Relaxed structures: Fd-3m NdMg2(111) on Fm-3m Co2FeAl(111)

3 cells of NdMg2(111) on 7 of Co2FeAl(111), with [11-2] along [2-31]; the film is strained by −0.4% and −0.4% in the plane and +0.3% along its normal. The learned potential PET-MAD placed the film on the substrate, for up to three pairs of terminations. DFT then relaxed up to 6 Å on each side of the interface, with the rest of the substrate held and the rest of the film rigid, and the same atoms of each slab alone.

The strained slab of Fd-3m NdMg2(111) alone (36 Mg and 18 Nd atoms), relaxed in r2SCAN+rVV10:
54
Lattice="-1.9953 10.3681 0 -7.9814 -6.9121 0 0 0 26.88" pbc="T T F"
Nd -5.33 -4.6 6.996
Nd -3.335 1.16 6.996
Nd -1.339 6.92 6.996
Mg -8.625 -3.459 7.309
Mg -6.629 2.301 7.309
Mg -4.634 8.061 7.309
Nd -5.973 -1.153 8.108
Nd -9.964 3.455 8.108
Nd -3.978 4.607 8.108
Mg -6.979 -4.029 9.912
Mg -3.988 -3.45 9.908
Mg -8.978 -1.725 9.908
Mg -2.992 -0.574 9.908
Mg -7.979 1.158 9.908
Mg -4.983 1.731 9.912
Mg -1.993 2.31 9.908
Mg -6.982 4.035 9.908
Mg -2.988 7.491 9.912
Nd -6 -1.142 11.814
Nd -0.014 0.01 11.814
Nd -4.005 4.618 11.814
Mg -9.296 -0.001 12.437
Mg -3.31 1.151 12.437
Mg -7.301 5.759 12.437
Nd -8.631 -3.457 13.063
Nd -6.635 2.303 13.063
Nd -4.64 8.063 13.063
Mg -5.638 -2.881 14.942
Mg -7.633 -0.577 14.942
Mg -4.64 -0.001 14.942
Mg -1.647 0.575 14.942
Mg -9.628 1.727 14.942
Mg -3.642 2.879 14.942
Mg -8.631 4.607 14.942
Mg -5.638 5.183 14.942
Mg -2.645 5.759 14.942
Nd -8.638 -3.454 16.906
Nd -6.642 2.306 16.906
Nd -4.647 8.066 16.906
Mg -5.974 -1.158 17.449
Mg -9.965 3.45 17.449
Mg -3.979 4.602 17.449
Nd -9.306 -0.008 18.097
Nd -3.32 1.144 18.097
Nd -7.31 5.752 18.097
Mg -8.307 -5.202 19.929
Mg -7.302 -2.307 19.933
Mg -4.324 -1.732 19.934
Mg -6.312 0.558 19.929
Mg -8.315 2.876 19.934
Mg -5.307 3.453 19.933
Mg -2.329 4.027 19.934
Mg -4.316 6.318 19.929
Mg -3.311 9.213 19.933

The strained slab of Fd-3m NdMg2(111) alone (36 Mg and 18 Nd atoms), relaxed in r2SCAN+rVV10:
54
Lattice="-1.9953 10.3681 0 -7.9814 -6.9121 0 0 0 26.88" pbc="T T F"
Mg -7.525 -3.392 6.957
Mg -4.513 -2.809 6.966
Mg -3.523 0.048 6.966
Mg -8.503 1.797 6.967
Mg -5.529 2.368 6.958
Mg -2.517 2.95 6.966
Mg -7.514 4.655 6.967
Mg -1.528 5.807 6.966
Mg -3.534 8.128 6.957
Nd -6.51 -0.518 8.882
Nd -0.523 0.634 8.881
Nd -4.515 5.243 8.881
Mg -3.182 -1.668 9.439
Mg -7.172 2.94 9.439
Mg -1.187 4.092 9.439
Nd -5.846 -3.969 9.938
Nd -3.849 1.79 9.941
Nd -1.856 7.55 9.939
Mg -7.835 -1.665 11.941
Mg -4.842 -1.089 11.941
Mg -1.849 -0.513 11.941
Mg -6.837 1.215 11.941
Mg -0.851 2.367 11.941
Mg -8.833 3.519 11.941
Mg -5.84 4.095 11.941
Mg -2.847 4.671 11.941
Mg -4.842 6.975 11.941
Nd -5.84 -3.969 13.82
Nd -3.844 1.791 13.82
Nd -1.849 7.551 13.82
Mg -6.505 -0.513 14.447
Mg -0.519 0.639 14.447
Mg -4.509 5.247 14.447
Nd -3.179 -1.665 15.073
Nd -7.17 2.943 15.073
Nd -1.184 4.095 15.073
Mg -7.165 -5.126 16.982
Mg -6.17 -2.243 16.977
Mg -8.166 0.059 16.984
Mg -5.17 0.634 16.982
Mg -2.18 1.211 16.984
Mg -4.174 3.517 16.977
Mg -6.171 5.819 16.984
Mg -3.174 6.394 16.982
Mg -2.179 9.277 16.977
Nd -3.174 -1.668 18.866
Nd -7.165 2.94 18.866
Nd -1.179 4.092 18.866
Mg -5.835 -3.967 19.608
Mg -3.839 1.793 19.608
Mg -1.844 7.553 19.608
Nd -6.495 -0.512 19.935
Nd -0.509 0.64 19.935
Nd -4.5 5.248 19.935

The interface (28 Al, 56 Co, 28 Fe, 36 Mg and 18 Nd atoms), relaxed in r2SCAN+rVV10:
166
Lattice="-1.9953 10.3681 0 -7.9814 -6.9121 0 0 0 40.32" pbc="T T F"
Co -5.986 -3.456 6.767
Co -7.981 0 6.767
Co -3.991 0 6.767
Co 0 0 6.767
Co -5.986 3.456 6.767
Co -1.995 3.456 6.767
Co -3.991 6.912 6.767
Al -7.981 -2.304 7.581
Al -3.991 -2.304 7.581
Al -5.986 1.152 7.581
Al -1.995 1.152 7.581
Al -7.981 4.608 7.581
Al -3.991 4.608 7.581
Al -1.995 8.064 7.581
Co -7.981 -4.608 8.396
Co -5.986 -1.152 8.396
Co -1.995 -1.152 8.396
Co -7.981 2.304 8.396
Co -3.991 2.304 8.396
Co -5.986 5.76 8.396
Co -1.995 5.76 8.396
Fe -5.986 -3.456 9.211
Fe -7.981 0 9.211
Fe -3.991 0 9.211
Fe 0 0 9.211
Fe -5.986 3.456 9.211
Fe -1.995 3.456 9.211
Fe -3.991 6.912 9.211
Co -7.981 -2.304 10.025
Co -3.991 -2.304 10.025
Co -5.986 1.152 10.025
Co -1.995 1.152 10.025
Co -7.981 4.608 10.025
Co -3.991 4.608 10.025
Co -1.995 8.064 10.025
Al -7.981 -4.608 10.84
Al -5.986 -1.152 10.84
Al -1.995 -1.152 10.84
Al -7.981 2.304 10.84
Al -3.991 2.304 10.84
Al -5.986 5.76 10.84
Al -1.995 5.76 10.84
Co -5.986 -3.456 11.654
Co -7.981 0 11.654
Co -3.991 0 11.654
Co 0 0 11.654
Co -5.986 3.456 11.654
Co -1.995 3.456 11.654
Co -3.991 6.912 11.654
Fe -7.981 -2.304 12.469
Fe -3.991 -2.304 12.469
Fe -5.986 1.152 12.469
Fe -1.995 1.152 12.469
Fe -7.981 4.608 12.469
Fe -3.991 4.608 12.469
Fe -1.995 8.064 12.469
Co -7.981 -4.608 13.284
Co -5.986 -1.152 13.284
Co -1.995 -1.152 13.284
Co -7.981 2.304 13.284
Co -3.991 2.304 13.284
Co -5.986 5.76 13.284
Co -1.995 5.76 13.284
Al -7.98 -6.911 14.084
Al -5.986 -3.462 14.077
Al -7.976 -0.001 14.078
Al -3.993 -0.003 14.086
Al -5.985 3.454 14.102
Al -1.998 3.456 14.076
Al -3.987 6.908 14.085
Co -7.981 -2.307 14.926
Co -3.991 -2.317 14.934
Co -5.984 1.154 14.947
Co -2.003 1.157 14.934
Co -7.977 4.603 14.948
Co -3.993 4.604 14.947
Co -1.985 8.065 14.934
Fe -7.984 -4.614 15.712
Fe -5.98 -1.158 15.712
Fe -1.994 -1.155 15.682
Fe -7.974 2.305 15.737
Fe -3.996 2.302 15.738
Fe -5.982 5.75 15.738
Fe -1.993 5.763 15.712
Co -5.987 -3.476 16.506
Co -7.964 0.002 16.507
Co -3.99 -0.01 16.531
Co -0.002 0 16.53
Co -2.005 3.463 16.507
Co -3.983 6.91 16.53
Co -5.984 3.452 16.588
Al -7.978 -2.31 17.382
Al -4.01 -2.332 17.417
Al -5.968 1.153 17.442
Al -2.002 1.177 17.417
Al -7.979 4.587 17.443
Al -4.001 4.612 17.442
Al -1.96 8.051 17.418
Co -1.991 -1.158 18.098
Co -7.98 -4.622 18.245
Co -5.975 -1.156 18.242
Co -1.997 5.759 18.243
Co -7.986 2.28 18.374
Co -3.965 2.301 18.371
Co -5.995 5.772 18.372
Fe -6.018 -3.415 18.795
Fe -7.999 -0.061 18.794
Fe -3.864 -0.065 18.826
Fe -0.106 -0.085 18.823
Fe -1.933 3.458 18.794
Fe -4.002 7.042 18.824
Fe -5.979 3.449 18.935
Mg -7.977 -2.309 20.447
Nd -6.676 -5.586 20.654
Mg -1.984 -1.158 20.715
Nd -5.793 0.464 20.652
Nd -3.489 5.114 20.651
Nd -4.385 -3.143 21.147
Nd -2.522 1.914 21.145
Nd -9.037 1.221 21.153
Mg -5.986 3.455 21.533
Mg -7.67 -4.012 23.496
Mg -6.664 -1.19 23.489
Mg -3.653 -0.571 23.473
Mg -0.66 -0.015 23.468
Mg -1.633 5.172 23.505
Mg -3.662 7.479 23.462
Mg -5.635 1.702 23.764
Mg -7.675 4.014 23.773
Mg -4.646 4.619 23.767
Nd -4.668 -3.452 25.378
Nd -8.636 1.106 25.395
Nd -2.631 2.306 25.395
Mg -7.33 -5.763 26.078
Mg -5.335 -0.003 26.078
Mg -3.339 5.757 26.078
Nd -7.995 -2.307 26.704
Nd -2.009 -1.155 26.704
Nd -6 3.453 26.704
Mg -6 -4.611 28.583
Mg -5.002 -1.731 28.583
Mg -6.997 0.573 28.583
Mg -4.004 1.149 28.583
Mg -1.011 1.725 28.583
Mg -8.993 2.877 28.583
Mg -3.007 4.029 28.583
Mg -5.002 6.333 28.583
Mg -2.009 6.909 28.583
Nd -7.997 -2.3 30.547
Nd -2.011 -1.148 30.547
Nd -6.001 3.46 30.547
Mg -4.664 -3.456 31.09
Mg -8.654 1.152 31.09
Mg -2.668 2.305 31.09
Nd -7.321 -5.755 31.738
Nd -5.326 0.006 31.738
Nd -3.331 5.766 31.738
Mg -6.314 -2.877 33.57
Mg -3.337 -2.306 33.574
Mg -8.322 -0.563 33.575
Mg -2.336 0.589 33.575
Mg -7.327 2.302 33.574
Mg -4.319 2.883 33.57
Mg -1.341 3.454 33.574
Mg -6.326 5.197 33.575
Mg -2.324 8.644 33.57
